Crystal record: Sc3Al2As3Se3 (Pmm2)

This crystal was built from Al5As3Se3 (Pmm2; itself a constructed crystal) by replacing 60% of the Al by Sc in an ordered pattern.

We optimised the atoms and lattice with plane-wave r2SCAN in VASP, keeping the symmetry. We then ran the hybrid HSE06 (VASP) on the result. For comparison we relaxed it with PBEsol (VASP) and the machine-learned potential PET-OMat-S.

Computing times, on virtual CPUs of a shared AMD EPYC server
Method | k-points | One run
r2SCAN (VASP) | 6×2×4 | not given
r2SCAN (GPAW) | 6×2×4 | 26 min on 8 CPUs
PBEsol (VASP) | 6×2×4 | not given
LAK (VASP) | 6×2×4 | not given
rMS-RPBEl (VASP) | 6×2×4 | not given
HSE06 (VASP) | 4×1×3 | not given
RS-DDH (VASP) | 4×1×3 | not given
PET-OMat-S | n/a | under 1 s on 1 CPU
One run is the wall time to compute the 11-atom cell from scratch, at fixed geometry with those k-points, plus any analysis of its bands, orbitals and charges, which differs between methods. One run of RS-DDH (VASP) leaves out the run for its permittivity.

The crystal is orthorhombic, Pmm2 (No. 25), with a = 4.116 Å, b = 12.580 Å, c = 5.941 Å. Its sites are Sc 1a (0, 0, 0.997), 2g (0, 0.3374, 0.013); Al 2h (1/2, 0.1617, 0.505); As 1c (1/2, 0, 0.272), 2g (0, 0.1702, 0.736); Se 1b (0, 1/2, 0.778), 2h (1/2, 0.3233, 0.280). Al has 3 As at 2.46 to 2.48 and 1 Se at 2.43 Å.

Property | Method and value
Band gap (eV) | r2SCAN gives 1.60, HSE06 gives 2.15, PBEsol gives 1.20
Formation energy (eV/atom) | r2SCAN gives −1.107, PBEsol gives −0.849, PET-OMat-S gives −0.907
Volume per atom (Å³) | r2SCAN gives 27.97, PBEsol gives 27.30, PET-OMat-S gives 28.66
Harmonic-mean electron mass (m_e) | r2SCAN gives 0.774, PBEsol gives 0.688
Harmonic-mean hole mass (m_e) | PBEsol gives 1.21
Long-wavelength refractive index | PBEsol gives 2.75

In r2SCAN the gap is indirect; the valence edge is mainly Se p; the conduction edge is mainly Sc d.

At 0 K, r2SCAN finds a vibration that is very soft or unstable. Its r2SCAN energy of mixing from Al5As3Se3 and Sc5As3Se3 in the Pmm2 structure is +19 meV/atom.